Relaxed point defects in Sr3GeN3 (R-3)

Each is one defect in a periodic cell, named by the atoms that it adds and removes. Nearby atoms may have rearranged, and its site needn't be the most stable one. Unless it was free, the lattice is the bulk crystal's, which may come from another functional.

One interstitial Ge atom (Ge9N24Sr24, charge -1, atomic moments summing to 0.4 μB), relaxed in r2SCAN:
57
Lattice="0 0 9.8018 -9.6764 -5.5867 3.2673 9.6764 -5.5867 3.2673" pbc="T T T"
N 1.203 -1.393 1.753
Sr -0.897 -2.336 3.197
Sr -3.247 -4.725 3.286
Sr 6.421 -4.7 3.264
Sr 2.334 -3.198 3.322
Ge 0.002 -5.589 4.526
Ge 9.672 -5.586 4.551
N -5.443 -4.527 4.616
N 4.237 -4.527 4.636
N -3.088 -2.48 4.581
N 7.858 -5.946 4.988
N 1.204 -6.957 5.148
N -1.8 -5.918 5.132
N 0.606 -3.881 5.15
Ge -4.851 -2.804 5.23
Ge 4.848 -2.798 5.231
Sr -1.601 -3.604 6.42
Sr 2.389 -8.801 6.544
Sr -0.849 -7.903 6.496
Sr -7.204 -5.185 6.47
Sr 2.475 -5.156 6.479
Sr -3.967 -6.018 6.554
Sr 5.748 -6.011 6.599
Sr 1.589 -1.921 6.56
Ge 4.824 -2.786 7.796
N -3.04 -8.033 7.88
N -6.003 -7.017 7.859
N 3.636 -6.99 7.907
N -0.589 -1.745 8.019
Ge 9.673 -5.586 8.149
N 0.583 -9.426 8.276
N -3.641 -4.181 8.389
N 5.998 -4.154 8.435
N 3.034 -3.139 8.415
Sr -1.595 -9.251 9.737
Sr -5.755 -5.16 9.695
Sr 3.961 -5.152 9.742
Sr -2.481 -6.015 9.817
Sr 7.199 -5.986 9.824
Sr 0.843 -3.267 9.799
Sr -2.395 -2.369 9.752
Sr 1.596 -7.567 9.876
Ge 4.846 -8.367 11.065
N -0.613 -7.29 11.144
N -1.209 -4.213 11.145
N 1.794 -5.252 11.162
N -7.864 -5.224 11.307
N 3.084 -8.691 11.714
N -4.243 -6.644 11.659
N 5.438 -6.644 11.678
Ge -0.008 -5.581 11.768
Sr -2.34 -7.972 12.974
Sr -6.427 -6.471 13.031
Sr 3.241 -6.445 13.007
Sr 0.892 -8.834 13.097
N -1.208 -9.778 14.542
Ge -0.001 -11.171 15.01

One interstitial Ge atom (Ge9N24Sr24, charge -3, atomic moments summing to 0.6 μB), loosely relaxed in r2SCAN:
57
Lattice="0 0 9.8018 -9.6764 -5.5867 3.2673 9.6764 -5.5867 3.2673" pbc="T T T"
N 1.213 -1.408 1.738
Sr -0.892 -2.256 3.199
Sr -3.236 -4.721 3.272
Sr 6.425 -4.691 3.264
Sr 2.303 -3.16 3.345
Ge 0.004 -5.609 4.53
N -5.436 -4.544 4.62
N 4.232 -4.536 4.65
N -3.094 -2.484 4.586
N 7.838 -5.925 5.008
N 1.206 -6.984 5.137
N -1.81 -5.932 5.108
N 0.609 -3.924 5.177
Ge -4.859 -2.813 5.229
Sr -1.586 -3.591 6.422
Sr 2.391 -8.811 6.54
Sr -0.857 -7.916 6.499
Sr -3.975 -6.032 6.534
Sr -7.284 -5.22 6.474
Sr 2.465 -5.164 6.493
Sr 5.781 -6.001 6.608
Sr 1.522 -1.896 6.558
Ge -0.003 -11.167 7.73
Ge 4.812 -2.782 7.797
N -3.033 -8.029 7.88
N -5.975 -7.017 7.858
N 3.63 -6.991 7.919
N -0.612 -1.765 8.015
N 0.607 -9.406 8.28
N -3.636 -4.18 8.376
N 5.969 -4.153 8.435
N 3.027 -3.142 8.414
Ge -4.819 -8.388 8.497
Ge -0.002 -0.004 8.564
Sr -1.527 -9.275 9.736
Sr -5.787 -5.17 9.688
Sr -2.47 -6.007 9.801
Sr 7.277 -5.949 9.823
Sr 3.97 -5.139 9.762
Sr 0.851 -3.253 9.798
Sr -2.395 -2.36 9.753
Sr 1.579 -7.581 9.875
Ge 4.854 -8.358 11.065
N -0.617 -7.248 11.117
N 1.802 -5.239 11.186
N -1.213 -4.187 11.157
N -7.844 -5.246 11.286
Ge 0 -11.172 11.416
N -4.237 -6.635 11.644
N 3.089 -8.686 11.71
N 5.429 -6.627 11.675
Ge -0.012 -5.563 11.764
Sr -2.309 -8.012 12.95
Sr -6.43 -6.479 13.029
Sr 3.229 -6.449 13.023
Sr 0.887 -8.915 13.096
N -1.218 -9.761 14.558

One interstitial N atom (Ge8N25Sr24, charge +1), loosely relaxed in r2SCAN:
57
Lattice="0 0 9.8018 -9.6764 -5.5867 3.2673 9.6764 -5.5867 3.2673" pbc="T T T"
Ge 0.005 -0.004 1.389
N 1.218 -1.384 1.688
Sr 6.476 -4.79 3.204
Sr -3.163 -4.609 3.248
Sr 2.211 -3.324 3.244
Sr -0.823 -2.087 3.428
Ge -0.028 -5.574 4.546
N -5.403 -4.488 4.575
N -3.058 -2.381 4.622
N 4.195 -4.548 4.681
N 7.888 -5.962 4.941
Ge 4.805 -2.818 4.922
N -1.852 -5.916 5.122
N 1.154 -6.926 5.173
N 0.524 -3.837 5.151
Sr 1.394 -1.727 6.324
Sr 2.384 -8.748 6.501
Sr -0.864 -7.903 6.533
Sr 5.653 -5.991 6.522
Sr -4.075 -5.914 6.482
Sr 2.39 -5.079 6.53
Sr -1.667 -3.647 6.498
Sr -7.487 -5.226 6.707
Ge -4.839 -2.807 7.81
N -3.097 -8.021 7.923
N -6.09 -7.045 7.924
N 3.652 -6.949 7.905
N 9.666 -5.582 8.147
N -0.587 -1.728 8.082
N 0.587 -9.442 8.213
N -3.658 -4.221 8.389
N 6.09 -4.129 8.369
N 3.093 -3.15 8.375
Ge 4.834 -8.362 8.482
Sr 7.481 -5.947 9.593
Sr 1.66 -7.519 9.796
Sr -2.395 -6.09 9.767
Sr 4.07 -5.255 9.814
Sr -5.665 -5.178 9.767
Sr 0.861 -3.27 9.766
Sr -2.387 -2.421 9.789
Sr -1.404 -9.433 9.955
N -0.529 -7.334 11.145
N -1.161 -4.243 11.127
N 1.848 -5.256 11.177
Ge -4.809 -8.358 11.375
N -7.892 -5.213 11.358
N -4.204 -6.625 11.612
N 3.052 -8.788 11.668
N 5.392 -6.683 11.725
Ge 0.023 -5.596 11.748
Sr 0.824 -9.094 12.864
Sr -2.218 -7.844 13.05
Sr 3.154 -6.567 13.051
Sr -6.479 -6.384 13.094
N -1.224 -9.784 14.606
Ge -0.011 -11.164 14.906

One interstitial N atom (Ge8N25Sr24, charge +3), loosely relaxed in r2SCAN:
57
Lattice="0 0 9.8018 -9.6764 -5.5867 3.2673 9.6764 -5.5867 3.2673" pbc="T T T"
N 1.202 -1.377 1.698
Sr 6.49 -4.777 3.215
Sr -3.07 -4.674 3.244
Sr 2.198 -3.288 3.252
Sr -0.814 -2.064 3.47
Ge -0.029 -5.575 4.564
Ge 9.666 -5.588 4.692
N 4.193 -4.57 4.692
N -5.409 -4.491 4.674
N -3.066 -2.374 4.678
Ge 4.795 -2.833 4.93
N 7.87 -5.955 4.976
N -1.85 -5.92 5.142
N 1.161 -6.925 5.189
N 0.521 -3.841 5.166
Sr 1.38 -1.75 6.334
Sr 2.283 -8.774 6.478
Sr -4.066 -5.949 6.491
Sr 5.693 -5.862 6.514
Sr 2.372 -5.058 6.544
Sr -1.646 -3.662 6.529
Sr -0.885 -7.889 6.558
Sr -7.491 -5.234 6.719
N -3.106 -8.043 7.949
N -6.093 -7.056 7.936
N 3.638 -6.957 7.966
Ge -4.828 -2.822 8.144
N -0.568 -1.728 8.107
N 0.571 -9.443 8.224
Ge 4.828 -8.349 8.187
N -3.636 -4.213 8.368
N 6.095 -4.115 8.397
N 3.103 -3.125 8.378
Sr 7.485 -5.943 9.619
Sr 1.64 -7.504 9.798
Sr -2.372 -6.118 9.788
Sr -5.698 -5.305 9.815
Sr 4.064 -5.216 9.84
Sr 0.886 -3.281 9.778
Sr -2.282 -2.391 9.853
Sr -1.385 -9.41 9.986
N -1.165 -4.245 11.142
N -0.521 -7.33 11.17
N 1.85 -5.251 11.193
N -0.007 -11.166 11.433
Ge -4.795 -8.339 11.402
N -7.869 -5.217 11.362
N 3.065 -8.793 11.65
N -4.197 -6.6 11.64
Ge -9.666 -5.582 11.642
N 5.404 -6.679 11.658
Ge 0.027 -5.595 11.768
Sr 0.821 -9.107 12.868
Sr -2.202 -7.878 13.083
Sr 3.069 -6.498 13.094
Sr -6.49 -6.398 13.123
N -1.203 -9.793 14.634

One interstitial N atom (Ge8N25Sr24, charge -1), relaxed in r2SCAN:
57
Lattice="0 0 9.8018 -9.6764 -5.5867 3.2673 9.6764 -5.5867 3.2673" pbc="T T T"
N 1.212 -1.372 1.687
Sr 6.406 -4.727 3.244
Sr -3.174 -4.631 3.244
Sr 2.336 -3.286 3.28
Sr -0.802 -2.09 3.432
Ge -0.022 -5.571 4.535
N -5.401 -4.478 4.575
N 4.193 -4.548 4.637
N -3.052 -2.378 4.624
N 7.883 -5.955 4.948
N -1.836 -5.894 5.127
N 0.535 -3.828 5.143
N 1.171 -6.92 5.174
Ge 4.815 -2.808 5.222
Sr 1.409 -1.737 6.332
Sr 2.379 -8.773 6.507
Sr -0.896 -7.905 6.523
Sr -4.083 -6.023 6.51
Sr 5.654 -5.962 6.544
Sr 2.416 -5.065 6.51
Sr -1.682 -3.67 6.487
Sr -7.47 -5.232 6.706
N -3.106 -8.032 7.834
Ge -4.838 -2.812 7.805
Ge 0.002 -11.171 7.922
N -6.093 -7.037 7.888
N 3.648 -6.947 7.907
N 9.669 -5.586 8.146
N -0.582 -1.739 8.081
N 0.577 -9.431 8.215
N -3.657 -4.226 8.386
N 6.085 -4.13 8.408
N 3.095 -3.134 8.449
Ge 4.835 -8.359 8.483
Sr 7.45 -5.941 9.601
Sr 1.677 -7.505 9.813
Sr -2.42 -6.113 9.779
Sr -5.659 -5.206 9.756
Sr 4.073 -5.146 9.777
Sr 0.888 -3.265 9.776
Sr -2.384 -2.401 9.79
Sr -1.407 -9.437 9.973
Ge -4.821 -8.36 11.07
N -1.179 -4.257 11.111
N -0.541 -7.345 11.158
N 1.832 -5.276 11.167
N -7.888 -5.216 11.35
Ge 9.67 -5.587 11.642
N 3.051 -8.792 11.675
N 5.398 -6.692 11.711
N -4.197 -6.621 11.655
Ge 0.017 -5.599 11.757
Sr 0.801 -9.075 12.87
Sr -2.347 -7.883 13.018
Sr 3.172 -6.538 13.048
Sr -6.407 -6.442 13.053
N -1.216 -9.799 14.609

One interstitial N atom (Ge8N25Sr24, charge -2, atomic moments summing to 0.7 μB), loosely relaxed in r2SCAN:
57
Lattice="0 0 9.8018 -9.6764 -5.5867 3.2673 9.6764 -5.5867 3.2673" pbc="T T T"
N 1.212 -1.388 1.716
Sr -3.163 -4.629 3.248
Sr 6.41 -4.729 3.251
Sr 2.319 -3.27 3.284
Sr -0.793 -2.046 3.405
Ge -0.02 -5.57 4.539
N -5.399 -4.481 4.572
N 4.194 -4.546 4.636
N -3.057 -2.381 4.616
N 7.863 -5.943 4.982
N -1.836 -5.899 5.125
N 0.537 -3.831 5.145
N 1.174 -6.916 5.185
Ge 4.815 -2.806 5.221
Sr 1.372 -1.699 6.35
Sr 2.376 -8.775 6.511
Sr -0.896 -7.914 6.515
Sr -4.087 -6.01 6.513
Sr 5.67 -5.958 6.543
Sr 2.426 -5.054 6.507
Sr -1.681 -3.649 6.478
Sr -7.516 -5.247 6.68
Ge 0 -11.167 7.786
N -3.106 -8.024 7.832
Ge -4.839 -2.81 7.805
N -6.086 -7.037 7.886
N 3.646 -6.95 7.908
N -0.598 -1.753 8.045
N 0.596 -9.417 8.246
N 9.664 -5.588 8.15
N -3.653 -4.223 8.387
N 6.082 -4.133 8.406
Ge 4.836 -8.362 8.487
N 3.1 -3.146 8.46
Ge -0.005 -0.002 8.51
Sr 7.496 -5.924 9.629
Sr 1.672 -7.524 9.819
Sr -2.429 -6.12 9.785
Sr -5.679 -5.211 9.751
Sr 4.083 -5.161 9.78
Sr 0.89 -3.256 9.783
Sr -2.379 -2.395 9.779
Sr -1.37 -9.465 9.942
Ge -4.82 -8.364 11.071
N -1.182 -4.257 11.108
N -0.543 -7.339 11.155
N 1.832 -5.273 11.17
N -7.868 -5.228 11.315
N 3.055 -8.788 11.677
N 5.39 -6.69 11.724
N -4.199 -6.624 11.656
Ge 0.015 -5.599 11.756
Sr 0.793 -9.13 12.887
Sr -2.329 -7.898 13.013
Sr -6.414 -6.442 13.042
Sr 3.157 -6.543 13.051
N -1.215 -9.78 14.578

Sr in place of one Ge atom (Ge7N24Sr25, charge +2), loosely relaxed in r2SCAN:
56
Lattice="0 0 9.8018 -9.6764 -5.5867 3.2673 9.6764 -5.5867 3.2673" pbc="T T T"
Sr 0.012 -0.032 0.93
N 1.621 -1.577 1.805
Sr -0.918 -2.339 3.205
Sr 6.415 -4.796 3.309
Sr -3.234 -4.664 3.304
Sr 2.293 -3.368 3.312
Ge -0.02 -5.557 4.555
N -5.435 -4.539 4.634
N -3.042 -2.47 4.724
N 4.223 -4.516 4.776
Ge 4.822 -2.788 5.038
N 1.183 -6.942 5.123
N 7.531 -6.189 5.05
N -1.834 -5.92 5.128
N 0.568 -3.865 5.231
Ge -4.853 -2.822 5.287
Sr -0.843 -7.851 6.529
Sr -4.002 -5.966 6.537
Sr -7.214 -5.194 6.474
Sr -1.606 -3.687 6.512
Sr 1.717 -2.041 6.516
Sr 2.391 -8.723 6.604
Sr 5.625 -6.051 6.595
Sr 2.416 -5.223 6.551
Ge -4.872 -2.835 7.815
N -0.601 -1.738 7.925
N -3.073 -8.011 7.978
N -6.059 -7 8.046
N 3.643 -7.005 7.988
Ge 4.879 -2.819 8.056
N 0.545 -9.05 8.331
N 3.092 -3.202 8.324
N -3.675 -4.224 8.414
N 6.077 -4.17 8.413
Sr -1.569 -9.255 9.744
Sr 7.041 -6.109 9.79
Sr -2.404 -6.03 9.82
Sr 3.932 -5.208 9.826
Sr -5.675 -5.127 9.799
Sr -2.456 -2.437 9.781
Sr 1.627 -7.501 9.888
Sr 0.908 -3.321 9.862
Ge 9.654 -5.598 11.172
N -7.909 -5.252 11.204
N 1.808 -5.266 11.245
N -1.172 -4.214 11.178
N -0.608 -7.335 11.28
N -4.214 -6.672 11.608
N 5.39 -6.659 11.644
N 3.045 -8.75 11.767
Ge -0.004 -5.589 11.819
Sr 0.908 -8.672 13.075
Sr -2.309 -7.905 13.074
Sr -6.411 -6.457 13.073
Sr 3.282 -6.5 13.066
N -1.229 -9.814 14.466

Sr in place of one Ge atom (Ge7N24Sr25, charge +4), loosely relaxed in r2SCAN:
56
Lattice="0 0 9.8018 -9.6764 -5.5867 3.2673 9.6764 -5.5867 3.2673" pbc="T T T"
Sr -0.026 -0.037 0.945
N 1.61 -1.555 1.799
Sr -0.9 -2.336 3.212
Sr 6.408 -4.795 3.305
Sr -3.142 -4.736 3.26
Sr 2.289 -3.326 3.314
Ge -0.018 -5.566 4.556
N -5.402 -4.539 4.708
N 4.206 -4.527 4.762
N -3.033 -2.458 4.772
Ge -4.822 -2.815 5.018
Ge 4.814 -2.8 5.043
N 1.202 -6.952 5.114
N 7.491 -6.234 5.058
N -1.828 -5.924 5.126
N 0.573 -3.88 5.234
Sr -0.865 -7.848 6.534
Sr -4.01 -6.01 6.514
Sr -7.247 -5.189 6.488
Sr -1.585 -3.709 6.534
Sr 1.69 -2.05 6.519
Sr 2.312 -8.752 6.582
Sr 5.608 -5.951 6.562
Sr 2.381 -5.214 6.562
N -0.595 -1.729 7.941
Ge -0.004 -0.005 7.917
N -3.078 -8.045 7.986
N -6.061 -7.008 8.052
N 3.66 -7.02 8.062
Ge -4.872 -2.822 8.077
N 0.548 -9.052 8.32
N -3.672 -4.201 8.33
N 3.1 -3.187 8.324
N 6.082 -4.156 8.41
Sr -1.543 -9.244 9.767
Sr -2.38 -6.058 9.811
Sr 7.072 -6.09 9.77
Sr -5.691 -5.216 9.818
Sr 3.941 -5.167 9.845
Sr -2.376 -2.438 9.808
Sr 1.605 -7.472 9.863
Sr 0.923 -3.32 9.858
N -7.89 -5.234 11.204
N -1.181 -4.219 11.178
Ge -4.791 -8.389 11.321
N -0.607 -7.325 11.274
N 1.809 -5.258 11.253
N 5.368 -6.667 11.585
N -4.208 -6.649 11.603
N 3.038 -8.771 11.689
Ge 0 -5.586 11.819
Sr 0.891 -8.677 13.061
Sr -2.304 -7.934 13.075
Sr -6.417 -6.464 13.081
Sr 3.197 -6.423 13.103
N -1.215 -9.812 14.473

Sr in place of one Ge atom (Ge7N24Sr25, charge -2), loosely relaxed in r2SCAN:
56
Lattice="0 0 9.8018 -9.6764 -5.5867 3.2673 9.6764 -5.5867 3.2673" pbc="T T T"
N 1.513 -1.573 1.788
Sr -0.866 -2.195 3.206
Sr -3.219 -4.671 3.336
Sr 6.372 -4.723 3.328
Sr 2.358 -3.289 3.348
Sr 9.675 -5.585 3.899
Ge -0.018 -5.547 4.561
N -5.435 -4.524 4.682
N 4.205 -4.525 4.729
N -3.046 -2.436 4.725
N 1.206 -6.923 5.132
N 7.56 -6.117 5.058
N -1.822 -5.88 5.169
N 0.585 -3.857 5.235
Ge -4.851 -2.804 5.304
Ge 4.846 -2.798 5.303
Sr -0.86 -7.855 6.528
Sr -7.342 -5.242 6.469
Sr 2.434 -5.204 6.542
Sr -1.596 -3.631 6.52
Sr 1.706 -2.037 6.532
Sr 2.394 -8.746 6.591
Sr -4.026 -6.034 6.601
Sr 5.647 -5.993 6.615
Ge 0 0 7.534
Ge -4.863 -2.822 7.831
N -3.054 -8.031 7.936
N -6.051 -7.003 7.994
N 3.651 -6.972 7.998
N -0.57 -1.743 8.106
N 0.596 -9.069 8.321
N -3.671 -4.219 8.432
N 3.073 -3.167 8.403
N 6.039 -4.163 8.501
Sr -1.476 -9.325 9.733
Sr 7.062 -6.045 9.797
Sr -5.734 -5.148 9.79
Sr 3.948 -5.096 9.804
Sr -2.448 -2.398 9.803
Sr 1.665 -7.489 9.886
Sr -2.441 -6.053 9.869
Sr 0.901 -3.293 9.859
Ge -4.8 -8.382 11.096
N -1.202 -4.214 11.211
N -0.593 -7.327 11.261
N 1.808 -5.271 11.258
N -7.886 -5.203 11.377
N 5.393 -6.659 11.664
N -4.19 -6.65 11.704
N 3.051 -8.734 11.774
Ge -0.006 -5.578 11.837
Sr 0.909 -8.675 13.065
Sr -2.351 -7.974 13.053
Sr -6.381 -6.504 13.062
Sr 3.289 -6.461 13.072
N -1.231 -9.813 14.639

Sr in place of one Ge atom (Ge7N24Sr25, charge -1, atomic moments summing to 0.3 μB), relaxed in r2SCAN:
56
Lattice="0 0 9.8018 -9.6764 -5.5867 3.2673 9.6764 -5.5867 3.2673" pbc="T T T"
N 1.548 -1.571 1.789
Sr -0.886 -2.247 3.22
Sr -3.231 -4.671 3.329
Sr 6.362 -4.729 3.33
Sr 2.365 -3.29 3.35
Sr 9.672 -5.585 4.074
Ge -0.016 -5.544 4.555
N -5.441 -4.523 4.664
N 4.217 -4.526 4.72
N -3.045 -2.444 4.735
N 1.202 -6.93 5.117
N 7.54 -6.147 5.058
N -1.821 -5.883 5.16
N 0.58 -3.854 5.239
Ge -4.856 -2.807 5.298
Ge 4.852 -2.802 5.297
Sr -0.859 -7.841 6.527
Sr -7.289 -5.231 6.485
Sr 2.436 -5.203 6.531
Sr -1.61 -3.661 6.516
Sr 1.714 -2.026 6.518
Sr 2.393 -8.734 6.598
Sr -4.019 -6.047 6.592
Sr 5.643 -5.996 6.617
Ge -4.866 -2.825 7.822
Ge -0.002 -0.001 7.766
N -3.048 -8.04 7.921
N -6.043 -6.999 8.002
N 3.648 -6.98 7.988
N -0.58 -1.736 8.036
N 0.576 -9.04 8.324
N -3.67 -4.22 8.424
N 3.071 -3.16 8.39
N 6.044 -4.16 8.504
Sr -1.513 -9.282 9.752
Sr 7.064 -6.059 9.783
Sr -5.701 -5.146 9.783
Sr 3.949 -5.095 9.798
Sr -2.459 -2.405 9.799
Sr 1.661 -7.481 9.886
Sr -2.433 -6.042 9.861
Sr 0.911 -3.298 9.863
Ge -4.798 -8.383 11.09
N -1.199 -4.205 11.195
N -0.599 -7.321 11.271
N 1.804 -5.261 11.25
N -7.886 -5.22 11.299
N 5.398 -6.661 11.649
N -4.192 -6.648 11.695
N 3.05 -8.74 11.775
Ge -0.007 -5.57 11.832
Sr 0.896 -8.677 13.05
Sr -2.37 -7.948 13.051
Sr -6.37 -6.508 13.06
Sr 3.286 -6.461 13.062
N -1.214 -9.805 14.57

Sr in place of one N atom (Ge8N23Sr25, charge +3), loosely relaxed in r2SCAN:
56
Lattice="0 0 9.8018 -9.6764 -5.5867 3.2673 9.6764 -5.5867 3.2673" pbc="T T T"
N 1.143 -1.352 2.005
Sr -0.943 -2.368 3.324
Sr 6.413 -4.761 3.391
Sr -3.261 -4.733 3.392
Sr 2.284 -3.195 3.365
Ge 0.029 -5.63 4.565
Ge 9.567 -5.585 4.732
N -5.611 -4.534 4.688
N 4.201 -4.546 4.703
N -3.165 -2.505 4.773
N 1.299 -7.08 5.113
N -1.776 -5.971 5.169
N 0.58 -3.914 5.232
N 7.775 -5.967 5.269
Ge 4.811 -2.836 5.253
Sr -0.98 -7.897 6.464
Sr 2.417 -5.22 6.539
Sr -3.982 -6.051 6.577
Sr -1.624 -3.699 6.553
Sr 1.526 -1.961 6.644
Sr 5.628 -6.078 6.67
Sr -7.222 -5.258 6.659
Sr 1.947 -8.966 7.115
N -6.058 -7.058 7.834
Ge 4.795 -2.773 7.818
N -3.079 -8.043 7.918
N 3.489 -7.082 7.976
N -0.575 -1.673 7.98
N 5.994 -4.171 8.416
N 3 -3.109 8.419
N -3.707 -4.213 8.517
Ge 4.707 -8.427 8.62
Sr -5.621 -5.527 9.668
Sr 3.942 -5.079 9.718
Sr -1.786 -9.237 9.842
Sr -2.376 -2.361 9.808
Sr -2.414 -5.988 9.883
Sr 7.157 -6.033 9.942
Sr 0.818 -3.19 9.914
Sr 1.685 -7.439 10.095
N 1.734 -5.21 11.13
Ge 4.765 -8.416 11.215
N -0.606 -7.337 11.194
N -1.237 -4.195 11.279
N -7.83 -5.038 11.387
N -4.272 -6.63 11.72
N 5.373 -6.686 11.776
Ge -0.04 -5.584 11.827
N 3.024 -8.74 12.022
Sr 3.143 -6.16 12.917
Sr 0.659 -8.861 13.099
Sr -2.467 -7.955 13.056
Sr -6.459 -6.508 13.107
N -1.257 -9.793 14.519
Sr 3.47 -8.648 14.523
Ge -0.016 -11.112 15.154

Sr in place of one N atom (Ge8N23Sr25, charge +5), loosely relaxed in r2SCAN:
56
Lattice="0 0 9.8018 -9.6764 -5.5867 3.2673 9.6764 -5.5867 3.2673" pbc="T T T"
Ge -0.006 -0.023 1.468
N 1.193 -1.352 1.969
Sr -0.886 -2.512 3.191
Sr 6.42 -4.79 3.283
Sr 2.424 -3.307 3.338
Sr -3.301 -4.779 3.359
Ge -0.003 -5.644 4.577
N 4.275 -4.57 4.64
N -3.073 -2.514 4.624
N -5.509 -4.551 4.656
N 7.909 -6.033 5.095
N 0.578 -3.909 5.112
N 1.182 -7.019 5.155
N -1.781 -5.988 5.159
Ge 4.864 -2.854 5.257
Ge -4.867 -2.848 5.264
Sr 2.482 -8.801 6.429
Sr -0.926 -8.05 6.354
Sr 2.549 -5.194 6.43
Sr -1.686 -3.656 6.409
Sr -3.93 -6.124 6.576
Sr 5.678 -6.134 6.558
Sr -7.064 -5.302 6.59
Sr 1.636 -2.031 6.554
Ge -4.8 -2.881 7.842
Ge 4.805 -2.843 7.823
N -2.997 -8.091 7.921
N -6.017 -7.066 7.921
N 3.609 -7.043 7.918
N -0.564 -1.784 8.032
Ge -0.008 -0.029 8.27
N -3.623 -4.282 8.408
N 6.053 -4.214 8.371
N 3.012 -3.178 8.409
Sr -0.11 -5.641 8.889
Sr 3.988 -5.119 9.735
Sr -1.781 -9.312 9.793
Sr 7.118 -6.091 9.809
Sr -5.757 -5.19 9.788
Sr -2.4 -2.462 9.755
Sr -2.842 -6.159 9.947
Sr 0.973 -3.012 9.938
Sr 1.987 -7.679 9.977
N -0.515 -7.367 10.81
N -1.1 -4.361 10.918
N 1.782 -5.349 11
N -7.902 -5.243 11.228
N 5.444 -6.732 11.677
Ge 0.031 -5.699 11.723
N 3.09 -8.813 11.805
N -4.28 -6.738 11.814
Sr -2.384 -8.002 12.98
Sr 3.295 -6.486 13.008
Sr 0.853 -8.791 13.052
Sr -6.404 -6.475 13.053
N -1.225 -9.86 14.415

Sr in place of one N atom (Ge8N23Sr25, charge +4, atomic moments summing to 0.5 μB), loosely relaxed in r2SCAN:
56
Lattice="0 0 9.8018 -9.6764 -5.5867 3.2673 9.6764 -5.5867 3.2673" pbc="T T T"
Ge -0.015 -0.049 1.329
N 1.197 -1.357 1.98
Sr -0.887 -2.464 3.182
Sr 6.427 -4.793 3.29
Sr 2.411 -3.293 3.337
Sr -3.288 -4.776 3.352
Ge -0.003 -5.653 4.569
N 4.273 -4.569 4.638
N -3.076 -2.519 4.623
N -5.504 -4.555 4.658
N 7.896 -6.002 5.128
N 0.575 -3.921 5.11
N 1.186 -7.025 5.151
N -1.782 -5.994 5.156
Ge -4.867 -2.847 5.265
Ge 4.858 -2.847 5.254
Sr -0.925 -8.058 6.361
Sr 2.547 -5.178 6.428
Sr -1.676 -3.648 6.411
Sr 2.451 -8.807 6.467
Sr -3.936 -6.122 6.574
Sr 5.691 -6.122 6.577
Sr -7.104 -5.308 6.572
Sr 1.597 -2.003 6.564
Ge -4.799 -2.874 7.84
Ge 4.808 -2.849 7.821
N -3.002 -8.091 7.923
N -6.018 -7.061 7.911
N 3.601 -7.044 7.922
N -0.58 -1.798 7.991
N -3.622 -4.282 8.402
N 6.06 -4.212 8.37
N 3.011 -3.175 8.405
Ge -0.002 -0.035 8.409
Sr -0.078 -5.638 8.899
Sr 3.995 -5.125 9.722
Sr -2.397 -2.467 9.739
Sr -1.732 -9.327 9.774
Sr 7.169 -6.076 9.835
Sr -5.763 -5.191 9.784
Sr -2.832 -6.162 9.944
Sr 0.978 -2.999 9.943
Sr 1.969 -7.698 9.979
N -0.53 -7.352 10.832
N -1.104 -4.351 10.928
N 1.778 -5.351 10.988
N -7.894 -5.27 11.187
N 5.435 -6.723 11.678
Ge 0.029 -5.691 11.732
N 3.096 -8.807 11.804
N -4.28 -6.739 11.81
Sr -2.369 -8.009 12.977
Sr -6.411 -6.467 13.044
Sr 3.279 -6.491 13.014
Sr 0.858 -8.859 13.08
N -1.208 -9.855 14.405

Ge in place of one Sr atom (Ge9N24Sr23, charge +2), loosely relaxed in r2SCAN:
56
Lattice="0 0 9.8018 -9.6764 -5.5867 3.2673 9.6764 -5.5867 3.2673" pbc="T T T"
N 1.224 -1.365 1.82
Sr -0.843 -2.413 3.118
Sr -3.262 -4.766 3.247
Sr 6.445 -4.719 3.291
Sr 2.406 -3.196 3.307
Ge 0.056 -5.579 4.468
N -5.396 -4.556 4.649
Ge -9.659 -5.577 4.71
N 4.225 -4.515 4.662
N -2.847 -2.633 4.746
N 7.905 -5.939 5.099
N 0.38 -3.751 5.091
N 1.215 -6.879 5.178
N -1.743 -5.675 5.185
Ge -4.78 -2.881 5.32
Ge -1.475 -3.819 5.924
Sr -0.864 -7.815 6.541
Sr 2.54 -5.158 6.535
Sr -7.135 -5.14 6.509
Sr 2.449 -8.787 6.565
Sr 5.77 -6.096 6.6
Sr 1.496 -1.952 6.626
Sr -3.879 -5.849 6.685
Ge 4.841 -2.822 7.775
N -3.051 -8.004 7.876
N -6.064 -6.993 7.91
N 3.798 -7.032 7.92
Ge -4.891 -2.824 7.882
N -0.486 -1.572 8.199
N 0.585 -9.414 8.315
N 6.067 -4.232 8.377
N 3.029 -3.163 8.365
Ge -4.84 -8.358 8.5
N -3.848 -4.2 8.648
Sr -2.363 -2.476 9.646
Sr -1.663 -9.207 9.745
Sr 1.617 -7.484 9.831
Sr -2.502 -6.002 9.843
Sr -5.789 -5.179 9.792
Sr 4.039 -5.149 9.762
Sr 0.855 -3.307 9.794
Sr 7.271 -6.286 9.905
N -0.599 -7.36 11.174
N 1.812 -5.269 11.186
N -1.184 -4.246 11.176
N -7.854 -5.091 11.284
N 2.952 -8.715 11.651
N -4.241 -6.709 11.71
N 5.426 -6.666 11.666
Ge 0.007 -5.623 11.741
Sr -2.446 -8.043 13
Sr -6.418 -6.499 13.046
Sr 3.282 -6.455 13.024
Sr 0.858 -8.701 13.088
N -1.209 -9.686 14.547
Ge 0.039 -11.004 14.974
